Relaxed structures from a DFT study of TiCp2 adsorbed on N/Ti-terminated TiN(100)

They can include metastable forms and reference structures, such as a clean host or a free molecule. Learned potentials proposed many of the starting structures, and made any amorphous part.

A slab (10 C, 10 H, 60 N and 61 Ti atoms, net moment 0.2 μB), relaxed in rev-vdW-DF2 with the first 60 atoms held:
141
Lattice="12.3329 0 0 -5.8037 10.882 0 0 0 25" pbc="T T F"
N 0.01 0 6
Ti 7.627 0.363 6
N 2.912 0.726 6
Ti 10.529 1.088 6
N 5.814 1.451 6
Ti 1.098 1.814 6
N 8.716 2.176 6
Ti 4 2.539 6
N -0.715 2.902 6
Ti 6.902 3.265 6
N 2.186 3.627 6
Ti 9.804 3.99 6
N 5.088 4.353 6
Ti 0.373 4.715 6
N 7.99 5.078 6
Ti 3.275 5.441 6
N -1.441 5.804 6
Ti 6.177 6.167 6
N 1.461 6.529 6
Ti -3.255 6.892 6
N 4.363 7.255 6
Ti -0.353 7.617 6
N 7.265 7.98 6
Ti 2.549 8.343 6
N -2.166 8.706 6
Ti 5.451 9.068 6
N 0.736 9.431 6
Ti -3.98 9.794 6
N 3.637 10.156 6
Ti -1.078 10.519 6
Ti 0.01 0 8.115
N 7.627 0.363 8.115
Ti 2.912 0.726 8.115
N 10.529 1.088 8.115
Ti 5.814 1.451 8.115
N 1.098 1.814 8.115
Ti 8.716 2.176 8.115
N 4 2.539 8.115
Ti -0.715 2.902 8.115
N 6.902 3.265 8.115
Ti 2.186 3.627 8.115
N 9.804 3.99 8.115
Ti 5.088 4.353 8.115
N 0.373 4.715 8.115
Ti 7.99 5.078 8.115
N 3.275 5.441 8.115
Ti -1.441 5.804 8.115
N 6.177 6.167 8.115
Ti 1.461 6.529 8.115
N -3.255 6.892 8.115
Ti 4.363 7.255 8.115
N -0.353 7.617 8.115
Ti 7.265 7.98 8.115
N 2.549 8.343 8.115
Ti -2.166 8.706 8.115
N 5.451 9.068 8.115
Ti 0.736 9.431 8.115
N -3.98 9.794 8.115
Ti 3.637 10.156 8.115
N -1.078 10.519 8.115
N 0.007 0.001 10.237
Ti 7.628 0.363 10.226
N 2.911 0.726 10.243
Ti 10.526 1.113 10.23
N 5.817 1.453 10.245
Ti 1.082 1.823 10.224
Ti 4.002 2.535 10.213
N -0.725 2.908 10.238
Ti 6.926 3.273 10.23
N 2.185 3.63 10.237
N 5.09 4.351 10.237
Ti 0.349 4.707 10.231
N 8 5.072 10.238
Ti 3.273 5.446 10.213
Ti 6.192 6.157 10.224
N 1.458 6.527 10.245
Ti -3.251 6.867 10.23
N 4.363 7.254 10.243
Ti -0.353 7.617 10.226
N 7.268 7.979 10.237
Ti 2.542 8.347 10.214
N -2.167 8.702 10.245
Ti 5.446 9.068 10.213
N 0.735 9.431 10.246
Ti -3.975 9.794 10.213
N 3.638 10.161 10.245
Ti -1.072 10.515 10.214
N 8.717 2.179 10.28
N -1.442 5.802 10.28
Ti 9.804 3.99 10.38
Ti 2.917 0.723 12.231
Ti 5.8 1.45 12.238
Ti 2.201 3.638 12.22
Ti 5.074 4.343 12.22
Ti 1.475 6.53 12.238
Ti 4.358 7.257 12.231
Ti 7.267 7.997 12.22
Ti -2.173 8.719 12.237
Ti 0.735 9.431 12.239
Ti 3.643 10.143 12.237
Ti 6.537 10.865 12.22
N 1.119 1.801 12.34
Ti 8.681 2.119 12.323
Ti -0.706 2.897 12.305
Ti 7.981 5.083 12.304
Ti -1.406 5.861 12.323
N 6.156 6.179 12.34
N 7.623 0.355 12.407
N 10.533 1.061 12.373
N 3.997 2.538 12.387
N 6.876 3.254 12.373
N 0.398 4.726 12.373
N 3.278 5.443 12.387
N -3.258 6.919 12.372
N -0.348 7.625 12.407
N 2.551 8.342 12.387
N 5.451 9.065 12.387
N -3.98 9.797 12.387
N -1.08 10.52 12.387
N 9.804 3.99 12.592
H 0.213 2.357 14.058
H 7.059 5.622 14.056
C -0.544 2.804 14.719
Ti 9.803 3.991 14.69
C 7.819 5.176 14.716
H 10.527 0.999 15.193
H 6.829 3.213 15.212
H 0.445 4.768 15.211
H -3.254 6.982 15.185
C 10.881 1.985 15.479
C -0.258 3.987 15.488
C 7.533 3.994 15.487
C 8.726 5.997 15.474
C 10.667 2.638 16.705
C -0.938 3.857 16.711
C 8.214 4.127 16.709
C 8.942 5.346 16.7
H 10.04 2.272 17.512
H 8.192 3.41 17.525
H -0.915 4.574 17.526
H -2.764 5.714 17.507

A slab (10 C, 10 H, 60 N and 61 Ti atoms, net moment 0.1 μB), relaxed in rev-vdW-DF2 with the first 60 atoms held:
141
Lattice="12.3329 0 0 -5.8037 10.882 0 0 0 25" pbc="T T F"
N 0.01 0 6
Ti 7.627 0.363 6
N 2.912 0.726 6
Ti 10.529 1.088 6
N 5.814 1.451 6
Ti 1.098 1.814 6
N 8.716 2.176 6
Ti 4 2.539 6
N -0.715 2.902 6
Ti 6.902 3.265 6
N 2.186 3.627 6
Ti 9.804 3.99 6
N 5.088 4.353 6
Ti 0.373 4.715 6
N 7.99 5.078 6
Ti 3.275 5.441 6
N -1.441 5.804 6
Ti 6.177 6.167 6
N 1.461 6.529 6
Ti -3.255 6.892 6
N 4.363 7.255 6
Ti -0.353 7.617 6
N 7.265 7.98 6
Ti 2.549 8.343 6
N -2.166 8.706 6
Ti 5.451 9.068 6
N 0.736 9.431 6
Ti -3.98 9.794 6
N 3.637 10.156 6
Ti -1.078 10.519 6
Ti 0.01 0 8.115
N 7.627 0.363 8.115
Ti 2.912 0.726 8.115
N 10.529 1.088 8.115
Ti 5.814 1.451 8.115
N 1.098 1.814 8.115
Ti 8.716 2.176 8.115
N 4 2.539 8.115
Ti -0.715 2.902 8.115
N 6.902 3.265 8.115
Ti 2.186 3.627 8.115
N 9.804 3.99 8.115
Ti 5.088 4.353 8.115
N 0.373 4.715 8.115
Ti 7.99 5.078 8.115
N 3.275 5.441 8.115
Ti -1.441 5.804 8.115
N 6.177 6.167 8.115
Ti 1.461 6.529 8.115
N -3.255 6.892 8.115
Ti 4.363 7.255 8.115
N -0.353 7.617 8.115
Ti 7.265 7.98 8.115
N 2.549 8.343 8.115
Ti -2.166 8.706 8.115
N 5.451 9.068 8.115
Ti 0.736 9.431 8.115
N -3.98 9.794 8.115
Ti 3.637 10.156 8.115
N -1.078 10.519 8.115
N 0.01 0 10.246
Ti 7.63 0.366 10.215
N 2.914 0.729 10.238
Ti 10.526 1.09 10.216
N 5.81 1.452 10.246
Ti 1.112 1.837 10.222
N 8.715 2.177 10.24
Ti 3.992 2.562 10.23
N -0.713 2.905 10.238
Ti 6.9 3.266 10.22
N 2.193 3.639 10.238
Ti 9.802 3.986 10.215
Ti 0.397 4.72 10.23
N 7.988 5.081 10.246
N -1.438 5.801 10.246
Ti 6.152 6.162 10.23
Ti -3.253 6.896 10.215
N 4.356 7.243 10.238
Ti -0.35 7.616 10.22
N 7.262 7.977 10.238
Ti 2.557 8.32 10.23
N -2.166 8.705 10.24
Ti 5.437 9.045 10.222
N 0.739 9.43 10.246
Ti -3.977 9.792 10.216
N 3.636 10.152 10.238
Ti -1.081 10.516 10.215
N 5.087 4.354 10.281
N 1.462 6.528 10.281
Ti 3.274 5.441 10.388
Ti 0.01 0 12.226
Ti 2.925 0.708 12.222
Ti 5.815 1.437 12.236
Ti 8.713 2.178 12.235
Ti -0.737 2.905 12.223
Ti 8.003 5.084 12.236
Ti -1.454 5.798 12.236
Ti 7.286 7.977 12.223
Ti -2.164 8.704 12.235
Ti 0.734 9.445 12.236
Ti 3.625 10.175 12.223
N 1.084 1.791 12.339
Ti 2.183 3.622 12.306
Ti 5.148 4.317 12.323
Ti 1.4 6.565 12.323
Ti 4.366 7.26 12.307
N 5.465 9.092 12.339
N 7.628 0.364 12.39
N 10.529 1.088 12.385
N 4.01 2.515 12.373
N 6.909 3.26 12.402
N 9.803 3.989 12.39
N 0.346 4.713 12.374
N 6.203 6.169 12.374
N -3.254 6.893 12.39
N -0.36 7.622 12.402
N 2.539 8.367 12.373
N -3.98 9.794 12.385
N -1.079 10.518 12.39
N 3.274 5.441 12.595
H 1.633 2.703 14.057
H 4.916 8.18 14.058
C 2.086 3.457 14.72
Ti 3.273 5.442 14.688
C 4.461 7.427 14.72
H 4.052 2.465 15.196
H 0.284 4.717 15.209
H 6.261 6.165 15.212
H 2.496 8.422 15.194
C 3.272 3.167 15.48
C 1.272 4.363 15.488
C 5.273 6.521 15.489
C 3.274 7.72 15.479
C 3.15 3.842 16.707
C 1.932 4.57 16.711
C 4.612 6.314 16.712
C 3.394 7.044 16.705
H 3.874 3.816 17.516
H 1.571 5.193 17.525
H 4.971 5.692 17.526
H 2.669 7.071 17.513

A slab (10 C, 10 H, 60 N and 61 Ti atoms), relaxed in rev-vdW-DF2 with the first 60 atoms held:
141
Lattice="12.3329 0 0 -5.8037 10.882 0 0 0 25" pbc="T T F"
N 0.01 0 6
Ti 7.627 0.363 6
N 2.912 0.726 6
Ti 10.529 1.088 6
N 5.814 1.451 6
Ti 1.098 1.814 6
N 8.716 2.176 6
Ti 4 2.539 6
N -0.715 2.902 6
Ti 6.902 3.265 6
N 2.186 3.627 6
Ti 9.804 3.99 6
N 5.088 4.353 6
Ti 0.373 4.715 6
N 7.99 5.078 6
Ti 3.275 5.441 6
N -1.441 5.804 6
Ti 6.177 6.167 6
N 1.461 6.529 6
Ti -3.255 6.892 6
N 4.363 7.255 6
Ti -0.353 7.617 6
N 7.265 7.98 6
Ti 2.549 8.343 6
N -2.166 8.706 6
Ti 5.451 9.068 6
N 0.736 9.431 6
Ti -3.98 9.794 6
N 3.637 10.156 6
Ti -1.078 10.519 6
Ti 0.01 0 8.115
N 7.627 0.363 8.115
Ti 2.912 0.726 8.115
N 10.529 1.088 8.115
Ti 5.814 1.451 8.115
N 1.098 1.814 8.115
Ti 8.716 2.176 8.115
N 4 2.539 8.115
Ti -0.715 2.902 8.115
N 6.902 3.265 8.115
Ti 2.186 3.627 8.115
N 9.804 3.99 8.115
Ti 5.088 4.353 8.115
N 0.373 4.715 8.115
Ti 7.99 5.078 8.115
N 3.275 5.441 8.115
Ti -1.441 5.804 8.115
N 6.177 6.167 8.115
Ti 1.461 6.529 8.115
N -3.255 6.892 8.115
Ti 4.363 7.255 8.115
N -0.353 7.617 8.115
Ti 7.265 7.98 8.115
N 2.549 8.343 8.115
Ti -2.166 8.706 8.115
N 5.451 9.068 8.115
Ti 0.736 9.431 8.115
N -3.98 9.794 8.115
Ti 3.637 10.156 8.115
N -1.078 10.519 8.115
Ti 7.617 0.347 10.226
N 2.916 0.724 10.245
Ti 10.531 1.087 10.217
N 5.814 1.455 10.243
Ti 1.099 1.809 10.213
N 8.714 2.174 10.242
Ti 4.001 2.544 10.214
N -0.716 2.904 10.24
Ti 6.912 3.283 10.226
N 2.183 3.626 10.244
Ti 9.796 4.005 10.22
N 5.09 4.355 10.244
Ti 0.368 4.729 10.229
N 7.993 5.082 10.246
Ti 3.269 5.442 10.222
Ti 6.191 6.157 10.228
Ti -3.248 6.889 10.22
N 4.363 7.255 10.248
N 7.265 7.977 10.248
Ti 2.524 8.34 10.232
Ti 5.456 9.068 10.22
N 0.728 9.424 10.247
Ti -3.979 9.789 10.222
N 3.637 10.152 10.24
Ti -1.072 10.499 10.23
N -5.793 10.88 10.243
N -1.437 5.811 10.263
N 1.455 6.528 10.274
N -2.166 8.704 10.259
Ti -0.353 7.623 10.372
Ti 2.913 0.743 12.236
Ti 5.802 1.468 12.229
Ti 8.718 2.177 12.225
Ti -0.703 2.886 12.227
Ti 2.184 3.611 12.239
Ti 5.089 4.356 12.237
Ti 4.371 7.262 12.235
Ti 3.661 10.154 12.227
Ti -5.792 10.879 12.238
N 9.809 3.955 12.326
Ti 7.988 5.092 12.307
Ti -1.49 5.755 12.314
Ti 1.506 6.473 12.31
N -3.262 6.896 12.308
Ti 7.255 7.964 12.256
Ti -2.241 8.754 12.308
Ti 0.762 9.472 12.313
N 7.641 0.382 12.361
N 10.53 1.085 12.388
N 1.097 1.81 12.389
N 4 2.542 12.388
N 6.901 3.261 12.391
N 0.374 4.687 12.395
N 3.277 5.435 12.406
N 6.165 6.167 12.376
N -0.369 7.612 12.446
N 2.569 8.345 12.378
N 5.45 9.068 12.396
N -3.993 9.804 12.4
N -1.085 10.555 12.373
H 1.375 10.212 14.263
Ti -0.517 7.717 14.403
H 7.34 4.695 14.787
H 9.937 4.058 14.916
C 8.166 5.406 14.862
C 0.856 9.459 14.874
C 9.525 5.062 14.963
C 8.048 6.8 15.154
H 7.113 7.362 15.208
H 2.457 7.908 15.196
C -2.06 6.232 15.308
H -1.048 10.545 15.407
C -3.022 7.307 15.459
C 1.493 8.322 15.48
C -0.374 9.71 15.583
H -2.836 8.323 15.795
H -1.122 6.117 15.883
C 0.676 7.902 16.553
C -0.452 8.754 16.627
H 0.864 7.04 17.191
H -1.267 8.646 17.339

A slab (60 N and 60 Ti atoms), relaxed in rev-vdW-DF2 with the first 60 atoms held:
120
Lattice="12.3329 0 0 -5.8037 10.882 0 0 0 20" pbc="T T F"
N 0.01 0 6
Ti 7.627 0.363 6
N 2.912 0.726 6
Ti 10.529 1.088 6
N 5.814 1.451 6
Ti 1.098 1.814 6
N 8.716 2.176 6
Ti 4 2.539 6
N -0.715 2.902 6
Ti 6.902 3.265 6
N 2.186 3.627 6
Ti 9.804 3.99 6
N 5.088 4.353 6
Ti 0.373 4.715 6
N 7.99 5.078 6
Ti 3.275 5.441 6
N -1.441 5.804 6
Ti 6.177 6.167 6
N 1.461 6.529 6
Ti -3.255 6.892 6
N 4.363 7.255 6
Ti -0.353 7.617 6
N 7.265 7.98 6
Ti 2.549 8.343 6
N -2.166 8.706 6
Ti 5.451 9.068 6
N 0.736 9.431 6
Ti -3.98 9.794 6
N 3.637 10.156 6
Ti -1.078 10.519 6
Ti 0.01 0 8.115
N 7.627 0.363 8.115
Ti 2.912 0.726 8.115
N 10.529 1.088 8.115
Ti 5.814 1.451 8.115
N 1.098 1.814 8.115
Ti 8.716 2.176 8.115
N 4 2.539 8.115
Ti -0.715 2.902 8.115
N 6.902 3.265 8.115
Ti 2.186 3.627 8.115
N 9.804 3.99 8.115
Ti 5.088 4.353 8.115
N 0.373 4.715 8.115
Ti 7.99 5.078 8.115
N 3.275 5.441 8.115
Ti -1.441 5.804 8.115
N 6.177 6.167 8.115
Ti 1.461 6.529 8.115
N -3.255 6.892 8.115
Ti 4.363 7.255 8.115
N -0.353 7.617 8.115
Ti 7.265 7.98 8.115
N 2.549 8.343 8.115
Ti -2.166 8.706 8.115
N 5.451 9.068 8.115
Ti 0.736 9.431 8.115
N -3.98 9.794 8.115
Ti 3.637 10.156 8.115
N -1.078 10.519 8.115
N 0.01 0 10.247
Ti 7.627 0.363 10.224
N 2.912 0.726 10.247
Ti 10.53 1.088 10.224
N 5.814 1.451 10.247
Ti 1.098 1.813 10.224
N 8.716 2.177 10.247
Ti 4.001 2.539 10.224
N -0.716 2.902 10.247
Ti 6.901 3.265 10.224
N 2.186 3.627 10.247
Ti 9.804 3.991 10.224
N 5.088 4.353 10.247
Ti 0.372 4.716 10.224
N 7.99 5.078 10.247
Ti 3.275 5.441 10.224
N -1.441 5.804 10.247
Ti 6.176 6.166 10.224
N 1.461 6.529 10.247
Ti -3.254 6.892 10.224
N 4.363 7.255 10.247
Ti -0.353 7.617 10.225
N 7.265 7.98 10.247
Ti 2.549 8.343 10.224
N -2.166 8.706 10.247
Ti 5.451 9.069 10.224
N 0.735 9.431 10.247
Ti -3.98 9.794 10.224
N 3.637 10.156 10.247
Ti -1.078 10.52 10.225
Ti 0.01 0 12.242
Ti 2.912 0.726 12.241
Ti 5.814 1.451 12.242
Ti 8.716 2.177 12.242
Ti -0.716 2.902 12.242
Ti 2.186 3.627 12.241
Ti 5.088 4.353 12.242
Ti 7.99 5.078 12.242
Ti -1.441 5.804 12.242
Ti 1.461 6.529 12.242
Ti 4.363 7.255 12.241
Ti 7.265 7.98 12.241
Ti -2.167 8.706 12.242
Ti 0.735 9.431 12.242
Ti 3.637 10.156 12.242
N 7.627 0.363 12.393
N 10.529 1.088 12.393
N 1.098 1.814 12.394
N 4 2.539 12.393
N 6.902 3.265 12.394
N 9.803 3.99 12.394
N 0.373 4.715 12.393
N 3.275 5.441 12.393
N 6.177 6.167 12.393
N -3.255 6.892 12.393
N -0.353 7.618 12.394
N 2.549 8.343 12.393
N 5.451 9.068 12.393
N -3.98 9.794 12.394
N -1.078 10.519 12.393
